Relaxed crystal structures

AlPO4 (Cmcm), relaxed in r2SCAN0:
{"group": "Cmcm", "cell": {"a": 5.08, "b": 7.524, "c": 5.955}, "sites": [["Al", "4a", 0, 0, 0], ["P", "4c", 0, 0.3475, 0.25], ["O", "8f", 0, 0.2362, 0.0419], ["O", "8g", 0.2491, 0.4685, 0.25]]}

AlPO4 (C2221), relaxed in r2SCAN0:
{"group": "C222_1", "cell": {"a": 7.131, "b": 7.119, "c": 7.034}, "sites": [["Al", "4b", 0, 0.2018, 0.25], ["P", "4a", 0.2995, 0, 0], ["O", "8c", 0.1788, 0.0601, 0.1668], ["O", "8c", 0.4226, 0.1623, 0.9378]]}

AlPO4 (I-4), relaxed in r2SCAN0:
{"group": "I-4", "cell": {"a": 5.017, "c": 7.361}, "sites": [["P", "2a", 0, 0, 0], ["Al", "2c", 0, 0.5, 0.25], ["O", "8g", 0.0912, 0.2309, 0.1175]]}

AlPO4 (Cc), relaxed in r2SCAN0:
{"group": "Cc", "cell": {"a": 5.04, "b": 8.86, "c": 8.386, "beta": 90.03}, "sites": [["Al", "4a", 0, 0.3355, 0], ["P", "4a", 0, 0.6652, 0.8746], ["O", "4a", 0.0938, 0.5115, 0.9311], ["O", "4a", 0.723, 0.2782, 0.8952], ["O", "4a", 0.2609, 0.2121, 0.9723], ["O", "4a", 0.9221, 0.3416, 0.2002]]}

AlAsO4 (I-4), relaxed in r2SCAN0:
{"group": "I-4", "cell": {"a": 5.105, "c": 7.547}, "sites": [["As", "2a", 0, 0, 0], ["Al", "2c", 0, 0.5, 0.25], ["O", "8g", 0.1171, 0.2413, 0.1236]]}

AlPO4 (Cc), relaxed in r2SCAN0:
{"group": "Cc", "cell": {"a": 4.75, "b": 9.255, "c": 7.687, "beta": 107.68}, "sites": [["Al", "4a", 0, 0.8547, 0], ["P", "4a", 0.3735, 0.1047, 0.2475], ["O", "4a", 0.1947, 0.8127, 0.8487], ["O", "4a", 0.6711, 0.9373, 0.8791], ["O", "4a", 0.2096, 0.9682, 0.1671], ["O", "4a", 0.9173, 0.6988, 0.0966]]}

InPO4 (Cmcm), relaxed in r2SCAN0:
{"group": "Cmcm", "cell": {"a": 5.3, "b": 7.989, "c": 6.771}, "sites": [["In", "4a", 0, 0, 0], ["P", "4c", 0, 0.3527, 0.25], ["O", "8f", 0, 0.2527, 0.062], ["O", "8g", 0.239, 0.4657, 0.25]]}

InPS4 (I-4), relaxed in r2SCAN0:
{"group": "I-4", "cell": {"a": 5.728, "c": 9.023}, "sites": [["P", "2a", 0, 0, 0], ["In", "2c", 0, 0.5, 0.25], ["S", "8g", 0.2296, 0.1963, 0.1191]]}

AlPO4 (Cc), relaxed in r2SCAN0:
{"group": "Cc", "cell": {"a": 9.493, "b": 4.751, "c": 8.796, "beta": 122.48}, "sites": [["Al", "4a", 0, 0.1214, 0], ["P", "4a", 0.8735, 0.3747, 0.2467], ["O", "4a", 0.9915, 0.391, 0.8624], ["O", "4a", 0.8683, 0.8515, 0.8659], ["O", "4a", 0.936, 0.2475, 0.1361], ["O", "4a", 0.2001, 0.9927, 0.1244]]}
